Relaxed point defects in PbCa3Sn4O12 (Pm)

Each is one defect in a periodic cell, named by the atoms that it adds and removes. Nearby atoms may have rearranged, and its site needn't be the most stable one. Unless it was free, the lattice is the bulk crystal's, which may come from another functional.

One interstitial Pb atom (Ca12O48Pb5Sn16, charge +2), loosely relaxed in r2SCAN:
81
Lattice="-11.1662 0 0.0189 -5.5635 7.9642 -5.6947 -5.5635 -7.9642 -5.6947" pbc="T T T"
Pb -16.772 -0.001 -11.226
Ca -20.258 -0.002 -9.768
O -18.431 -1.636 -9.676
O -18.421 1.627 -9.686
O -12.85 -1.591 -9.631
O -12.839 1.587 -9.645
Sn -16.695 2.047 -8.552
Sn -16.696 -2.048 -8.55
Sn -11.161 -1.991 -8.531
Sn -11.159 1.989 -8.532
O -11.607 -3.934 -8.364
O -16.293 0.001 -8.439
O -11.606 3.93 -8.362
O -17.303 -3.979 -8.311
O -10.699 0 -8.296
O -17.306 3.973 -8.314
Ca -13.886 0.004 -8.239
Pb -7.721 -0.001 -7.574
O -9.432 -5.511 -7.356
O -9.434 5.509 -7.354
O -15.104 -5.471 -7.343
O -15.062 -2.401 -7.336
O -15.061 2.398 -7.338
O -15.107 5.464 -7.343
O -9.488 -2.391 -7.247
O -9.488 2.387 -7.247
O -12.332 1.669 -6.863
O -12.116 -6.117 -6.789
O -12.318 -1.68 -6.85
O -12.109 6.112 -6.782
O -6.624 -1.82 -6.729
O -6.628 1.819 -6.729
Ca -16.646 -4.009 -5.956
Ca -11.048 -3.977 -5.993
Ca -16.646 4.009 -5.956
Ca -11.045 3.981 -5.99
Sn -13.847 -5.85 -5.811
O -14.361 -0.003 -5.845
Sn -13.848 5.848 -5.813
Sn -8.365 -5.958 -5.655
Sn -8.367 5.96 -5.651
Sn -13.931 -2.022 -5.647
Pb -11.176 -0.001 -5.644
Sn -13.93 2.021 -5.649
Sn -8.336 -2.127 -5.54
Sn -8.334 2.129 -5.543
O -7.744 -4.043 -5.395
O -13.351 -3.947 -5.423
O -8.607 -0.002 -5.446
O -13.349 3.947 -5.423
O -7.744 4.048 -5.398
Pb -5.449 -0.002 -5.344
O -15.504 -5.715 -4.476
O -9.995 -5.526 -4.488
O -10.013 -2.488 -4.458
O -4.433 -2.432 -4.518
O -4.423 2.434 -4.516
O -10.002 2.494 -4.454
O -10.003 5.528 -4.489
O -15.513 5.718 -4.482
O -12.851 1.591 -3.961
O -12.863 -1.598 -3.948
O -7.29 -1.772 -3.807
O -7.281 1.771 -3.817
Ca -14.02 -4.065 -3.063
Ca -8.366 -4.055 -3.057
Ca -14.019 4.064 -3.063
Ca -8.367 4.05 -3.058
Sn -11.182 -2.042 -2.883
O -5.043 0.001 -2.879
Sn -11.179 2.04 -2.884
Sn -5.52 -2.055 -2.826
Ca -8.367 0.005 -2.815
Sn -5.517 2.054 -2.829
O -10.693 0 -2.679
Ca -2.708 0.002 -2.6
O -12.345 -1.691 -1.194
O -12.351 1.688 -1.2
O -8.535 -0.004 -0.476
Pb -11.299 0.002 -0.194
O -3.18 -0.001 -0.234

One interstitial Sn atom (Ca12O48Pb4Sn17, charge +4), loosely relaxed in r2SCAN:
81
Lattice="-11.1662 0 0.0189 -5.5635 7.9642 -5.6947 -5.5635 -7.9642 -5.6947" pbc="T T T"
Pb -16.758 0.034 -11.261
Pb -11.183 0.022 -11.26
O -18.421 -1.651 -9.66
O -12.93 1.676 -9.674
O -12.847 -1.541 -9.59
O -18.448 1.663 -9.647
Sn -11.212 2.217 -8.863
Sn -16.729 -2.035 -8.609
Sn -16.696 2.003 -8.576
O -17.283 -4.024 -8.46
Sn -11.154 -1.976 -8.539
O -16.227 -0.025 -8.517
O -11.588 -3.971 -8.405
O -10.596 0.177 -8.38
O -11.721 4.075 -8.399
Ca -19.262 -0.034 -8.317
Ca -13.913 0.068 -8.285
O -17.273 3.936 -8.208
O -9.456 -5.525 -7.386
O -15.176 -2.516 -7.385
O -14.998 2.31 -7.373
O -9.469 2.468 -7.379
O -9.479 5.568 -7.36
O -9.528 -2.298 -7.322
O -15.038 5.435 -7.271
O -17.865 -6.251 -6.87
O -12.253 -6.251 -6.882
O -17.917 -1.712 -6.894
O -17.813 1.64 -6.886
O -12.217 1.857 -6.95
O -12.268 6.269 -6.862
O -12.352 -1.853 -6.825
O -6.716 6.368 -6.834
Sn -10.459 0.977 -6.451
Ca -16.794 -3.957 -6.105
Ca -11.101 -3.994 -6.031
O -8.696 0.12 -5.962
Ca -11.132 4.158 -6.032
O -14.157 -0.071 -5.877
Ca -16.523 3.98 -5.87
Sn -14.112 -2.161 -5.753
Sn -13.919 -5.958 -5.723
Sn -8.388 -5.906 -5.711
Sn -8.389 -1.989 -5.656
Sn -13.918 2.026 -5.658
Sn -13.913 5.968 -5.662
Pb -5.535 -0.058 -5.618
Sn -8.074 2.186 -5.638
Sn -8.361 5.989 -5.644
O -13.386 -4.013 -5.477
O -7.856 -3.942 -5.451
O -13.392 3.978 -5.416
O -7.648 4.089 -5.388
Pb -11.797 -0.579 -4.967
O -10.045 2.257 -4.764
O -15.601 -5.427 -4.657
O -4.534 -2.452 -4.573
O -10.028 -5.478 -4.514
O -10.159 -2.337 -4.494
O -15.547 2.404 -4.5
O -9.966 5.471 -4.499
O -4.416 5.64 -4.484
O -7.338 -1.533 -3.969
O -12.795 1.447 -4.008
O -7.242 1.661 -3.92
O -12.988 -1.784 -3.826
Ca -13.976 -3.982 -3.11
Ca -8.451 -4.01 -3.102
Ca -14.044 4.083 -3.067
Ca -8.318 4.041 -3.032
Sn -5.588 -1.941 -2.889
O -10.694 -0.078 -2.878
O -5.018 0.015 -2.886
Sn -11.148 1.998 -2.889
Sn -5.52 2.01 -2.869
Sn -11.106 -2.13 -2.646
Ca -8.311 0.079 -2.585
Ca -2.762 0.004 -2.464
O -9.443 2.335 -1.807
O -8.799 0.003 -0.244
O -3.214 0.031 -0.169

One interstitial Sn atom (Ca12O48Pb4Sn17, charge +2), loosely relaxed in r2SCAN:
81
Lattice="-11.1662 0 0.0189 -5.5635 7.9642 -5.6947 -5.5635 -7.9642 -5.6947" pbc="T T T"
Pb -16.776 -0.001 -11.226
O -18.405 -1.665 -9.696
O -12.834 1.585 -9.657
O -18.396 1.657 -9.708
O -12.844 -1.59 -9.644
Ca -20.201 0.001 -9.643
Sn -16.691 -2.062 -8.566
Sn -16.691 2.06 -8.568
Sn -11.163 -2.004 -8.528
Sn -11.162 2.003 -8.529
O -11.635 -3.946 -8.363
O -16.318 0.001 -8.419
O -11.636 3.942 -8.362
O -17.291 -3.989 -8.298
O -10.758 0 -8.299
O -17.294 3.984 -8.301
Ca -13.884 0.004 -8.244
Sn -7.549 -0.002 -7.483
O -9.446 -5.518 -7.359
O -9.447 5.515 -7.357
O -15.102 -5.481 -7.34
O -15.063 -2.398 -7.342
O -15.064 2.395 -7.343
O -15.104 5.475 -7.339
O -9.515 -2.435 -7.244
O -9.517 2.432 -7.243
O -12.33 1.687 -6.857
O -12.161 -6.172 -6.825
O -6.645 -1.776 -6.758
O -12.313 -1.699 -6.842
O -6.651 1.775 -6.76
O -12.153 6.165 -6.816
Ca -16.635 -4.017 -5.959
Ca -11.067 -3.981 -5.992
Ca -16.634 4.016 -5.96
Ca -11.065 3.987 -5.989
Sn -13.866 -5.867 -5.793
O -14.34 -0.003 -5.848
Sn -13.867 5.865 -5.793
Sn -8.362 -5.954 -5.666
Pb -11.153 -0.001 -5.692
Sn -8.363 5.955 -5.663
Sn -8.354 -2.129 -5.558
Sn -13.927 -2.026 -5.647
O -8.557 -0.003 -5.573
Sn -13.927 2.025 -5.649
Sn -8.353 2.129 -5.563
O -13.369 -3.955 -5.431
O -7.733 -4.037 -5.414
O -13.368 3.955 -5.431
O -7.733 4.041 -5.417
Pb -5.405 -0.002 -5.291
O -15.508 -5.702 -4.458
O -9.987 -5.517 -4.498
O -10.016 -2.495 -4.459
O -4.45 -2.412 -4.533
O -4.439 2.416 -4.53
O -10.007 2.5 -4.457
O -9.994 5.52 -4.499
O -15.518 5.706 -4.464
O -12.876 -1.616 -3.935
O -12.866 1.609 -3.946
O -7.294 -1.747 -3.838
O -7.285 1.746 -3.849
Ca -14.005 -4.056 -3.06
Ca -8.384 -4.036 -3.064
Ca -8.384 4.032 -3.066
Ca -14.004 4.053 -3.059
Sn -11.175 -2.017 -2.877
O -5.034 0.001 -2.889
Sn -11.173 2.016 -2.878
Sn -5.532 -2.057 -2.831
Sn -5.53 2.056 -2.834
O -10.65 0 -2.738
Ca -8.325 0.006 -2.738
Ca -2.693 0.002 -2.583
O -12.335 -1.667 -1.187
O -12.341 1.665 -1.193
O -8.586 -0.004 -0.413
O -3.183 -0.002 -0.221
Pb -0.152 0.001 -0.096

One interstitial Sn atom (Ca12O48Pb4Sn17, charge +3, atomic moments summing to 0.8 μB), loosely relaxed in r2SCAN:
81
Lattice="-11.1662 0 0.0189 -5.5635 7.9642 -5.6947 -5.5635 -7.9642 -5.6947" pbc="T T T"
Pb -16.741 -0.001 -11.226
O -12.864 1.624 -9.654
O -18.412 -1.588 -9.558
O -12.873 -1.63 -9.643
O -18.403 1.585 -9.573
Ca -20.31 0.002 -9.53
Sn -16.624 -2.151 -8.568
Sn -16.623 2.147 -8.57
Sn -11.201 -2.037 -8.521
Sn -11.201 2.036 -8.522
O -11.674 -3.98 -8.357
O -16.367 0.001 -8.372
O -11.676 3.976 -8.358
O -17.27 -4.033 -8.304
O -10.905 0.001 -8.288
O -17.27 4.028 -8.306
Ca -13.832 0.001 -8.23
Sn -18.405 -0.004 -7.642
O -9.476 -5.527 -7.354
O -15.018 -2.441 -7.351
O -15.02 2.438 -7.351
O -9.476 5.525 -7.355
O -15.09 -5.516 -7.318
O -9.531 -2.426 -7.284
O -9.533 2.426 -7.283
O -15.091 5.511 -7.319
O -12.221 -6.247 -6.838
O -17.799 -1.781 -6.811
O -12.302 -1.742 -6.808
O -12.314 1.737 -6.817
O -17.808 1.779 -6.818
O -12.212 6.24 -6.829
Ca -11.07 -3.947 -5.995
Ca -11.069 3.949 -5.995
Ca -16.636 -4.051 -5.949
O -14.326 -0.002 -5.858
O -8.518 -0.002 -5.91
Ca -16.636 4.051 -5.95
Sn -13.88 -5.889 -5.738
Sn -8.362 -5.937 -5.68
Pb -11.153 0.001 -5.713
Sn -13.882 5.889 -5.737
Sn -8.363 5.937 -5.677
Sn -8.353 -2.077 -5.622
Sn -13.925 -2.042 -5.629
Sn -13.925 2.042 -5.63
Sn -8.352 2.077 -5.625
O -7.747 -4.002 -5.463
O -7.747 4.005 -5.462
O -13.357 -3.989 -5.367
O -13.356 3.992 -5.362
Pb -5.397 -0.003 -5.256
O -4.359 -5.71 -4.453
O -10.008 -5.503 -4.539
O -9.988 -2.466 -4.471
O -4.465 -2.404 -4.54
O -4.454 2.412 -4.535
O -9.98 2.468 -4.469
O -10.019 5.51 -4.544
O -4.369 5.716 -4.459
O -7.289 -1.671 -3.894
O -12.87 -1.611 -3.928
O -12.86 1.603 -3.94
O -7.281 1.669 -3.904
Ca -8.391 -3.953 -3.098
Ca -8.388 3.947 -3.099
Ca -13.994 -4.033 -3.017
Ca -13.996 4.029 -3.016
Sn -11.153 -1.982 -2.882
O -5.028 0.001 -2.892
Sn -11.151 1.98 -2.883
Sn -5.553 -2.044 -2.832
Sn -5.55 2.042 -2.834
O -10.604 0 -2.74
Ca -8.276 0.004 -2.6
Ca -2.69 0 -2.578
O -12.337 -1.665 -1.191
O -12.343 1.661 -1.196
O -8.639 -0.004 -0.286
O -3.177 -0.002 -0.205
Pb -0.196 0 -0.061

O in place of one Ca atom (Ca11O49Pb4Sn16, charge -2), loosely relaxed in r2SCAN:
80
Lattice="-11.1662 0 0.0189 -5.5635 7.9642 -5.6947 -5.5635 -7.9642 -5.6947" pbc="T T T"
Pb -16.799 0.027 -11.293
Pb -11.201 -0.005 -11.192
O -18.416 -1.564 -9.703
O -18.398 1.614 -9.718
O -12.85 -1.627 -9.649
O -12.857 1.662 -9.646
Sn -16.738 -2.019 -8.591
Sn -11.14 -1.989 -8.572
O -16.145 0 -8.647
Sn -16.69 2.004 -8.596
O -10.61 0.018 -8.543
Sn -11.132 2.065 -8.485
O -11.707 3.998 -8.475
O -11.668 -3.98 -8.388
O -17.275 3.979 -8.357
Ca -13.839 0.021 -8.265
Ca -8.272 0.036 -8.3
O -17.38 -3.944 -8.222
O -9.337 2.314 -7.481
O -9.518 -2.432 -7.361
O -15.064 2.431 -7.382
O -15.1 5.554 -7.374
O -15.221 -5.463 -7.287
O -9.555 -5.502 -7.313
O -15.14 -2.412 -7.293
O -12.39 1.538 -6.961
O -17.806 1.588 -6.951
O -12.315 -1.73 -6.892
O -17.935 -1.599 -6.941
O -17.876 6.3 -6.856
O -6.784 -6.324 -6.836
Ca -11.092 -3.948 -6.037
Ca -16.55 4.033 -6.025
Ca -16.679 -3.957 -5.926
O -14.332 0.003 -5.904
O -8.773 0.018 -5.937
Sn -8.208 2.053 -5.815
Sn -13.99 -5.935 -5.696
Sn -8.387 -5.94 -5.66
Sn -13.95 -2.003 -5.671
Sn -8.356 -1.999 -5.706
Sn -13.913 2.041 -5.674
Sn -8.399 5.897 -5.676
Sn -13.906 5.953 -5.716
Pb -11.159 0.036 -5.571
O -13.385 -3.978 -5.483
O -7.815 -3.964 -5.482
Pb -5.585 -0.041 -5.518
O -13.526 4.004 -5.464
O -7.663 3.991 -5.518
O -10.789 2.442 -4.728
O -15.63 2.451 -4.555
O -10.033 -5.466 -4.54
O -4.433 -5.515 -4.493
O -10.026 -2.41 -4.524
O -4.431 -2.424 -4.502
O -4.435 5.605 -4.538
O -9.909 5.473 -4.399
O -9.379 2.228 -4.204
O -7.102 1.509 -4.105
O -7.278 -1.619 -3.989
O -12.886 -1.656 -3.943
O -13.107 1.652 -3.815
Ca -8.413 -3.957 -3.114
Ca -14.014 -3.95 -3.126
Ca -14.062 3.971 -3.139
Ca -8.418 4.07 -3.042
Sn -11.172 -1.986 -2.863
O -10.69 0.046 -2.879
Sn -5.549 2.004 -2.901
Sn -5.574 -2.031 -2.804
O -5.012 0.002 -2.849
Sn -11.33 2.042 -2.794
Ca -8.325 0.075 -2.666
Ca -2.736 -0.109 -2.511
O -3.82 -2.295 -1.757
O -6.844 -1.501 -1.307
O -6.831 1.7 -1.277
O -8.837 0.017 -0.241
O -3.216 -0.01 -0.158

O in place of one Ca atom (Ca11O49Pb4Sn16, charge -4), loosely relaxed in r2SCAN:
80
Lattice="-11.1662 0 0.0189 -5.5635 7.9642 -5.6947 -5.5635 -7.9642 -5.6947" pbc="T T T"
Pb -16.804 -0.001 -11.2
O -18.376 -1.683 -9.708
O -12.865 -1.694 -9.663
O -18.36 1.672 -9.723
O -12.855 1.697 -9.674
Sn -16.752 -2.021 -8.554
Sn -11.119 -2.01 -8.586
Sn -16.75 2.02 -8.553
Sn -11.115 2.009 -8.586
O -11.644 -4.015 -8.458
O -11.641 4.01 -8.455
O -17.265 -4.024 -8.429
O -16.173 0 -8.44
Ca -13.809 0.008 -8.37
O -17.273 4.019 -8.424
O -11.005 0 -8.317
O -15.001 -2.447 -7.461
O -15 2.443 -7.462
O -15.074 -5.572 -7.375
O -15.074 5.568 -7.376
O -9.556 -2.499 -7.337
O -9.555 2.496 -7.333
O -17.884 -6.216 -6.879
O -12.262 1.919 -6.851
O -17.877 6.217 -6.873
O -12.253 -1.924 -6.844
O -7.843 -0.004 -6.813
O -17.638 -2.073 -6.728
O -17.643 2.066 -6.731
Ca -11.057 -3.981 -6.051
Ca -16.748 -4.043 -6.003
O -14.172 -0.002 -6.048
Ca -16.754 4.038 -6
Ca -11.058 3.98 -6.048
Pb -16.86 -0.003 -5.872
Sn -8.382 -1.745 -5.804
Sn -8.381 1.738 -5.804
Sn -13.911 -5.966 -5.693
Sn -8.371 -5.908 -5.703
Sn -13.96 -2.055 -5.731
Pb -11.37 -0.002 -5.71
Sn -13.96 2.055 -5.732
Sn -8.373 5.91 -5.699
Sn -13.913 5.964 -5.69
O -13.375 -4.011 -5.471
O -7.887 -3.942 -5.521
O -7.89 3.949 -5.519
O -13.375 4.012 -5.469
O -9.233 -0.002 -4.84
O -10.044 -5.59 -4.553
O -10.057 5.597 -4.559
O -15.585 -5.581 -4.533
O -15.545 -2.525 -4.532
O -10.008 -2.527 -4.528
O -15.54 2.528 -4.53
O -9.997 2.526 -4.525
O -15.602 5.589 -4.542
O -12.908 -1.617 -3.966
O -7.26 -1.648 -4
O -12.904 1.615 -3.973
O -7.255 1.645 -4.007
Ca -8.401 -3.902 -3.218
Ca -8.402 3.896 -3.217
Ca -14.007 -4.027 -3.107
Ca -14.002 4.023 -3.105
Sn -5.547 -1.973 -2.953
Sn -5.545 1.972 -2.956
Sn -11.155 -2.01 -2.942
O -4.945 0.001 -2.949
Sn -11.154 2.006 -2.944
Ca -8.361 0.001 -2.716
O -10.801 -0.001 -2.574
Ca -2.665 -0.002 -2.565
O -3.915 -2.384 -1.721
O -3.916 2.385 -1.721
O -6.702 -1.676 -1.237
O -6.708 1.671 -1.245
O -8.752 -0.003 -0.307
O -3.159 -0.001 -0.209
Pb -11.18 -0.002 -0.015

O in place of one Ca atom (Ca11O49Pb4Sn16, charge -3, atomic moments summing to 0.9 μB), loosely relaxed in r2SCAN:
80
Lattice="-11.1662 0 0.0189 -5.5635 7.9642 -5.6947 -5.5635 -7.9642 -5.6947" pbc="T T T"
Pb -11.141 -0.002 -11.377
Pb -16.813 -0.002 -11.204
O -18.379 -1.679 -9.717
O -12.864 -1.686 -9.658
O -18.363 1.668 -9.733
O -12.851 1.685 -9.671
Sn -16.754 -2.018 -8.567
Sn -11.112 -2.013 -8.583
Sn -16.751 2.016 -8.568
Sn -11.108 2.01 -8.583
O -17.266 -4.019 -8.424
O -11.647 -4.011 -8.449
O -16.195 0 -8.447
Ca -13.84 0.007 -8.378
O -17.271 4.014 -8.423
O -11.644 4.006 -8.448
O -10.965 -0.001 -8.326
O -15.081 -5.555 -7.372
O -15.017 -2.432 -7.448
O -15.016 2.428 -7.449
O -15.081 5.551 -7.375
O -9.545 -2.524 -7.338
O -9.546 2.521 -7.333
O -17.877 -6.252 -6.89
O -17.869 6.248 -6.882
O -12.246 -1.912 -6.839
O -12.256 1.906 -6.848
O -17.675 2.017 -6.754
O -17.669 -2.021 -6.749
O -7.997 -0.003 -6.665
Ca -16.71 -4.025 -6.021
Ca -11.081 -4 -6.047
O -14.183 -0.002 -6.038
Ca -16.714 4.023 -6.021
Ca -11.082 4 -6.045
Sn -8.365 -1.9 -5.78
Pb -5.681 -0.003 -5.812
Sn -8.365 1.897 -5.779
Sn -13.922 -5.97 -5.698
Sn -8.361 -5.925 -5.707
Sn -13.957 -2.053 -5.727
Pb -11.362 -0.002 -5.727
Sn -13.957 2.052 -5.727
Sn -8.363 5.926 -5.703
Sn -13.924 5.968 -5.695
O -13.389 -4.01 -5.481
O -7.846 -3.966 -5.508
O -13.389 4.011 -5.479
O -7.848 3.971 -5.506
O -9.173 0.003 -4.939
O -10.028 -5.585 -4.551
O -10.044 5.593 -4.559
O -15.589 -5.572 -4.533
O -15.564 -2.496 -4.544
O -9.997 -2.534 -4.53
O -15.555 2.502 -4.54
O -9.986 2.538 -4.524
O -15.608 5.578 -4.544
O -12.911 -1.631 -3.962
O -7.261 -1.648 -4.009
O -12.905 1.626 -3.97
O -7.252 1.643 -4.019
Ca -8.402 -3.94 -3.184
Ca -8.403 3.936 -3.182
Ca -14.004 -4.012 -3.124
Ca -14.001 4.006 -3.124
O -4.967 0 -2.959
Sn -11.152 -2.01 -2.937
Sn -5.55 -1.983 -2.944
Sn -11.15 2.007 -2.938
Sn -5.548 1.981 -2.945
O -10.726 -0.001 -2.693
Ca -8.324 0.001 -2.707
Ca -2.681 -0.002 -2.571
O -3.911 -2.383 -1.718
O -3.913 2.384 -1.716
O -6.722 1.668 -1.252
O -6.714 -1.674 -1.244
O -8.768 -0.003 -0.322
O -3.168 -0.001 -0.204

O in place of one Pb atom (Ca12O49Pb3Sn16, charge -2), loosely relaxed in r2SCAN:
80
Lattice="-11.1662 0 0.0189 -5.5635 7.9642 -5.6947 -5.5635 -7.9642 -5.6947" pbc="T T T"
Pb -11.222 0.008 -11.258
O -12.88 -1.632 -9.625
O -12.866 1.626 -9.624
O -18.499 1.713 -9.58
O -18.652 -1.733 -9.348
Sn -16.752 -1.982 -8.593
Sn -11.152 -2.014 -8.552
Sn -16.717 1.984 -8.616
Sn -11.139 2.038 -8.582
O -16.2 -0.001 -8.5
O -10.614 0.008 -8.537
O -17.255 -3.991 -8.362
O -11.66 4.022 -8.377
O -11.675 -3.997 -8.339
Ca -13.874 -0.004 -8.251
Ca -8.308 0.101 -8.251
O -17.237 3.98 -8.347
O -15.064 -5.553 -7.357
O -9.489 2.418 -7.373
O -9.501 5.52 -7.378
O -9.488 -5.511 -7.342
O -9.544 -2.453 -7.286
O -15.067 -2.401 -7.35
O -15.082 2.391 -7.341
O -15.107 5.515 -7.241
O -6.72 -6.255 -6.878
O -12.281 -1.672 -6.872
O -17.896 1.714 -6.901
O -12.279 1.737 -6.863
O -6.748 6.284 -6.891
O -17.797 -1.767 -6.8
Ca -16.668 -3.99 -6.033
Ca -11.035 -3.974 -6.005
Ca -16.667 3.98 -6.001
Ca -11.078 4.016 -5.999
O -11.944 6.309 -5.984
O -14.283 0.001 -5.902
O -8.754 0.012 -5.937
Sn -13.859 -5.988 -5.69
Sn -8.408 -5.971 -5.659
Sn -13.909 -2.034 -5.685
Sn -8.326 -2.021 -5.683
Sn -13.94 2.039 -5.653
Sn -8.344 2.047 -5.687
Sn -8.438 5.989 -5.667
Pb -11.184 0.024 -5.556
Pb -5.584 0.034 -5.638
O -13.32 -3.997 -5.488
O -13.378 4.003 -5.454
O -7.802 4.013 -5.485
Sn -13.94 5.996 -5.534
O -7.787 -3.997 -5.445
O -15.59 -5.554 -4.538
O -9.975 -5.423 -4.463
O -15.533 -2.531 -4.542
O -9.976 -2.41 -4.467
O -10.02 2.395 -4.533
O -4.423 2.48 -4.508
O -4.484 5.513 -4.501
O -9.958 5.404 -4.413
O -7.22 -1.536 -4.051
O -7.253 1.648 -3.997
O -12.859 -1.644 -3.938
O -12.864 1.621 -3.938
Ca -13.959 -4.021 -3.111
Ca -8.424 -3.957 -3.054
O -4.874 0.014 -3.09
Ca -14.008 4.002 -3.053
Ca -8.413 4.005 -3.092
Sn -5.472 -1.962 -2.98
Sn -11.153 2.015 -2.854
Sn -11.139 -2.009 -2.824
O -10.63 0.005 -2.838
Sn -5.549 1.96 -2.832
Ca -8.283 0.102 -2.566
Ca -2.651 -0.004 -2.524
O -6.921 -1.519 -1.656
O -6.762 1.606 -1.248
O -8.842 -0.01 -0.177
O -3.164 0.009 -0.202

O in place of one Pb atom (Ca12O49Pb3Sn16, charge -4), loosely relaxed in r2SCAN:
80
Lattice="-11.1662 0 0.0189 -5.5635 7.9642 -5.6947 -5.5635 -7.9642 -5.6947" pbc="T T T"
Pb -11.198 -0.002 -11.306
O -12.869 -1.648 -9.659
O -17.337 0.002 -9.672
O -12.862 1.644 -9.667
O -18.723 -2.013 -9.48
O -18.727 2.009 -9.48
Sn -16.731 -1.727 -8.729
O -10.614 0.002 -8.655
Sn -16.731 1.729 -8.729
Sn -11.114 -2.056 -8.634
Sn -11.111 2.057 -8.636
Ca -19.391 -0.002 -8.494
O -11.721 -4.004 -8.383
O -17.142 -3.935 -8.419
O -17.141 3.929 -8.421
O -11.721 4.001 -8.383
Ca -13.608 0.002 -8.188
O -15.767 0.001 -7.862
O -9.51 -5.538 -7.382
O -9.543 -2.505 -7.367
O -9.544 2.505 -7.364
O -9.513 5.535 -7.377
O -15.078 -2.489 -7.33
O -15.074 2.488 -7.334
O -17.899 -6.215 -6.924
O -17.859 -1.686 -6.911
O -12.272 -1.647 -6.932
O -12.275 1.649 -6.933
O -17.859 1.688 -6.909
O -17.886 6.204 -6.914
Ca -16.661 -3.903 -6.114
O -8.8 -0.001 -6.072
Ca -16.661 3.907 -6.114
Ca -11.057 -4.032 -6.043
Ca -11.056 4.028 -6.043
Sn -8.396 -5.986 -5.705
Sn -13.886 -5.947 -5.661
Sn -13.937 -2.039 -5.702
Sn -8.342 -2.001 -5.741
Pb -16.665 -0.002 -5.706
O -14.152 -0.001 -5.698
Sn -13.936 2.042 -5.706
Sn -8.34 2.001 -5.742
Sn -13.885 5.948 -5.662
Sn -8.397 5.985 -5.703
Pb -11.192 0.001 -5.558
O -13.33 -3.953 -5.527
O -7.798 -3.98 -5.532
O -13.332 3.958 -5.53
O -7.8 3.982 -5.531
O -15.709 -5.527 -4.653
O -15.711 5.534 -4.65
O -10.03 -2.398 -4.591
O -10.021 2.398 -4.587
O -9.958 -5.463 -4.499
O -4.434 -2.447 -4.52
O -4.427 2.451 -4.519
O -9.963 5.463 -4.497
O -7.348 -1.627 -3.963
O -7.343 1.624 -3.968
O -12.868 -1.689 -3.933
O -12.859 1.689 -3.945
Ca -8.476 -3.998 -3.138
Ca -13.898 -3.913 -3.08
Ca -13.898 3.912 -3.079
Ca -8.479 3.996 -3.138
O -5.004 0.001 -2.975
Sn -11.125 -2.039 -2.883
Sn -5.602 -1.964 -2.862
O -10.604 0.001 -2.851
Sn -11.123 2.037 -2.883
Sn -5.602 1.964 -2.864
Ca -2.724 0.005 -2.636
Ca -8.218 -0.001 -2.444
O -9.473 -2.372 -1.686
O -9.472 2.372 -1.684
O -6.752 -1.671 -1.201
O -6.755 1.679 -1.202
O -3.099 -0.002 -0.298
O -8.826 -0.002 -0.088

O in place of one Pb atom (Ca12O49Pb3Sn16, charge -3, atomic moments summing to 0.9 μB), loosely relaxed in r2SCAN:
80
Lattice="-11.1662 0 0.0189 -5.5635 7.9642 -5.6947 -5.5635 -7.9642 -5.6947" pbc="T T T"
Pb -11.181 -0.001 -11.311
O -12.858 -1.644 -9.671
O -12.853 1.642 -9.678
O -17.106 0.001 -9.577
O -18.663 -1.947 -9.515
O -18.665 1.945 -9.513
Sn -16.725 -1.897 -8.674
Sn -16.724 1.896 -8.675
Sn -11.114 -2.045 -8.627
O -10.602 0.002 -8.629
Sn -11.112 2.046 -8.629
O -17.195 -3.972 -8.399
O -11.7 -4.001 -8.393
Ca -19.381 -0.004 -8.425
O -17.193 3.967 -8.401
O -11.701 3.998 -8.393
Ca -13.625 0.002 -8.226
O -15.849 -0.001 -7.927
O -9.504 -5.532 -7.383
O -9.534 -2.487 -7.368
O -9.535 2.488 -7.367
O -9.507 5.53 -7.38
O -15.101 -2.5 -7.343
O -15.097 2.499 -7.346
O -17.869 -1.689 -6.917
O -12.295 -1.651 -6.942
O -17.869 1.69 -6.916
O -12.298 1.654 -6.943
Ca -11.061 -4.021 -6.051
Ca -16.672 -3.943 -6.079
O -8.781 -0.001 -6.054
Ca -16.672 3.944 -6.079
Ca -11.059 4.017 -6.051
O -14.233 -0.001 -5.825
Sn -8.403 -5.981 -5.705
Sn -13.888 -5.947 -5.682
Sn -13.949 -2.033 -5.705
Sn -8.347 -2.012 -5.731
Pb -5.549 -0.002 -5.673
Sn -13.948 2.035 -5.707
Sn -8.346 2.012 -5.733
Sn -13.886 5.948 -5.683
Sn -8.403 5.979 -5.704
Pb -11.191 0.001 -5.577
O -13.341 -3.953 -5.527
O -7.798 -3.983 -5.52
O -13.342 3.957 -5.528
O -7.797 3.985 -5.52
O -15.67 -5.522 -4.623
O -10.039 -2.395 -4.587
O -10.031 2.396 -4.584
O -15.673 5.529 -4.622
O -9.955 -5.432 -4.488
O -4.442 -2.446 -4.532
O -4.435 2.45 -4.531
O -9.959 5.43 -4.487
O -12.878 -1.653 -3.954
O -7.333 -1.622 -3.972
O -7.329 1.621 -3.977
O -12.87 1.652 -3.963
Ca -8.446 -3.975 -3.135
Ca -13.938 -3.944 -3.108
Ca -13.94 3.943 -3.107
Ca -8.447 3.972 -3.136
O -4.994 0.001 -3
Sn -11.14 -2.016 -2.89
Sn -5.592 -1.961 -2.86
O -10.595 0.001 -2.859
Sn -11.138 2.014 -2.89
Sn -5.591 1.961 -2.862
Ca -2.72 0.003 -2.597
Ca -8.214 -0.001 -2.455
O -9.49 -2.375 -1.688
O -9.49 2.376 -1.687
O -12.327 -1.725 -1.218
O -6.748 -1.672 -1.207
O -12.337 1.718 -1.225
O -6.751 1.679 -1.208
O -3.123 -0.002 -0.265
O -8.799 -0.001 -0.09
